Relaxed structures from a DFT study of the ligand transfer F* + AlCl(CH3)2 → Cl* + AlF(CH3)2, which hands Cl to the added Al atom (originally bonded to 5 F) on α-AlF3(01-12) with one added AlF3 unit

They can include metastable forms and reference structures, such as a clean host or a free molecule. Learned potentials proposed many of the starting structures, and made any amorphous part.

A slab (49 Al, 1 Cl and 146 F atoms), relaxed in r2SCAN+rVV10 with the first 56 atoms held:
196
Lattice="13.872 0 0 0.5614 13.8607 0 0 0 30" pbc="T T F"
F 6.68 0.451 6
F 13.616 0.451 6.001
F 3.353 3.916 6
F 10.285 3.914 6.001
F 6.958 7.379 6.001
F 13.898 7.383 6
F 3.633 10.847 6
F 10.57 10.849 6
F 1.965 0.369 7.363
F 8.901 0.369 7.363
F 3.991 1.794 7.396
F 10.927 1.794 7.397
F 5.574 3.834 7.363
F 12.509 3.834 7.362
F 0.663 5.26 7.395
F 7.6 5.259 7.396
F 2.246 7.3 7.363
F 9.181 7.299 7.362
F 4.272 8.725 7.396
F 11.207 8.725 7.395
F 5.854 10.765 7.363
F 12.791 10.765 7.363
F 0.944 12.19 7.396
F 7.88 12.19 7.396
Al 0.153 0.141 7.579
Al 7.089 0.141 7.579
Al 3.762 3.606 7.579
Al 10.697 3.606 7.58
Al 0.434 7.072 7.579
Al 7.37 7.071 7.579
Al 4.042 10.536 7.579
Al 10.978 10.537 7.579
Al 3.605 0.18 7.966
Al 10.541 0.18 7.967
Al 0.277 3.646 7.966
Al 7.214 3.645 7.967
Al 3.886 7.111 7.966
Al 10.822 7.111 7.965
Al 0.559 10.576 7.966
Al 7.494 10.576 7.966
F 6.93 1.913 8.076
F 13.866 1.913 8.076
F 2.002 3.298 8.083
F 8.938 3.297 8.086
F 3.603 5.378 8.076
F 10.539 5.378 8.075
F 5.611 6.763 8.085
F 12.546 6.763 8.082
F 7.211 8.843 8.075
F 14.147 8.843 8.077
F 2.283 10.227 8.084
F 9.219 10.228 8.083
F 3.883 12.308 8.076
F 10.819 12.308 8.077
F 5.891 13.693 8.084
F 12.827 13.693 8.084
F 11.035 3.354 9.427
F 0.812 6.846 9.406
F 7.741 6.805 9.428
F 4.416 10.25 9.419
F 11.35 10.276 9.43
F 8.043 13.734 9.424
F 4.089 3.346 9.457
F 1.082 13.784 9.46
F 3.293 0.619 9.603
F 10.252 0.602 9.624
F 13.89 4.013 9.612
F 6.956 4.062 9.626
F 3.563 7.528 9.613
F 10.498 7.537 9.612
F 7.181 10.992 9.619
F 14.118 10.951 9.625
F 5.478 0.588 10.847
F 4.564 12.383 10.831
F 12.409 0.614 10.94
F 7.656 2.007 10.912
F 4.264 5.462 10.879
F 11.2 5.492 10.896
F 5.721 7.515 10.873
F 12.653 7.59 10.887
F 7.867 8.94 10.902
F 2.404 10.966 10.891
F 9.338 10.998 10.892
F 11.503 12.414 10.893
F 9.075 4.091 10.991
F 0.947 8.934 10.968
Al 7.226 0.272 11.144
F 0.689 2.021 11.099
F 2.124 4.052 11.089
Al 0.531 7.213 11.129
Al 7.468 7.197 11.147
Al 4.155 10.653 11.135
Al 11.093 10.68 11.15
Al 0.285 0.252 11.223
Al 3.908 3.72 11.213
Al 10.813 3.743 11.16
Al 3.762 0.253 11.303
Al 4.006 7.186 11.345
Al 10.94 7.227 11.346
Al 10.692 0.285 11.37
Al 7.359 3.733 11.387
Al 0.371 3.775 11.351
F 13.94 5.541 11.431
Al 0.688 10.663 11.38
Al 7.625 10.671 11.359
F 12.509 3.367 11.505
F 3.515 2.001 11.642
F 10.404 2.045 11.634
F 5.637 3.346 11.553
F 7.079 5.498 11.628
F 2.247 6.858 11.593
F 9.186 6.888 11.611
F 3.768 8.955 11.614
F 10.676 8.987 11.615
F 5.871 10.346 11.618
F 12.802 10.337 11.633
F 7.381 12.436 11.621
F 14.304 12.398 11.579
F 2.587 13.764 11.587
F 9.497 13.798 11.621
F 6.896 0.732 12.89
F 3.855 4.183 12.943
F 10.699 4.206 12.945
F 14.094 7.487 12.926
F 7.14 7.646 12.889
F 3.844 11.125 12.877
F 10.788 11.156 12.891
F 13.889 0.485 12.976
F 4.792 13.741 12.989
F 11.075 0.008 13.089
F 7.688 3.485 13.133
F 0.367 3.931 13.113
F 4.395 6.919 13.058
F 11.316 6.962 13.064
F 1.069 10.422 13.117
F 8.002 10.395 13.087
F 2.199 0.628 14.239
F 4.324 2.034 14.301
F 2.335 7.476 14.342
F 9.064 0.623 14.407
F 11.24 2.166 14.393
F 9.274 7.586 14.383
F 4.5 9.034 14.39
F 11.448 9.095 14.391
F 5.98 10.996 14.439
F 8.136 12.527 14.425
Al 7.326 0.403 14.535
F 2.221 3.427 14.469
F 7.838 5.599 14.508
Al 7.534 7.333 14.543
Al 4.24 10.768 14.523
Al 11.186 10.834 14.543
F 12.936 11.03 14.479
Al 10.924 3.882 14.635
Al 0.609 7.311 14.603
F 1.279 12.502 14.602
Al 3.918 0.332 14.723
Al 0.445 0.391 14.732
F 13.929 2.126 14.672
Al 3.975 3.776 14.701
F 5.726 4.044 14.665
Al 10.849 0.412 14.917
Al 0.534 3.798 14.902
Al 4.097 7.269 14.882
Al 11.023 7.365 14.888
Al 7.754 10.776 14.927
Al 7.487 3.838 15.015
F 0.869 5.584 15.027
Al 0.827 10.779 14.985
F 5.671 0.067 15.12
F 9.296 3.521 15.116
F 12.625 4.121 15.149
F 3.747 5.496 15.1
F 10.696 5.571 15.099
F 5.901 7.005 15.109
F 12.816 7.041 15.096
F 0.525 8.959 15.15
F 9.555 10.494 15.114
F 4.132 12.452 15.113
F 12.613 0.077 15.161
F 7.199 2.018 15.195
F 7.424 8.978 15.157
F 2.639 10.456 15.151
F 11.058 12.473 15.158
F 1.075 0.816 16.405
F 3.504 0.827 16.383
F 3.584 3.246 16.407
F 3.75 7.721 16.446
F 10.511 0.891 16.476
F 10.736 7.787 16.472
F 7.453 11.211 16.503
F 1.048 3.361 16.574
F 7.347 4.222 16.624
F 0.514 11.077 16.589
Al 2.303 2.059 17.016
Cl 2.357 2.005 19.078

A molecule (1 Al, 2 C, 1 F and 6 H atoms), relaxed in r2SCAN+rVV10:
10
pbc="F F F"
F 0.402 1.855 -1.246
Al 0.109 0.496 -0.344
C -1.753 0.021 -0.098
H -1.89 -0.963 0.355
H -2.255 0.749 0.547
H -2.295 0.034 -1.047
C 1.669 -0.416 0.353
H 2.213 0.225 1.052
H 1.428 -1.343 0.876
H 2.373 -0.657 -0.447
